Relaxed crystal structures

ZnZrN2 (P63mc), relaxed in r2SCAN:
{"group": "P6_3mc", "cell": {"a": 3.285, "c": 10.52}, "sites": [["Zr", "2b", "1/3", "2/3", 0], ["N", "2b", "1/3", "2/3", 0.6296], ["Zn", "2a", 0, 0, 0.224], ["N", "2a", 0, 0, 0.408]]}
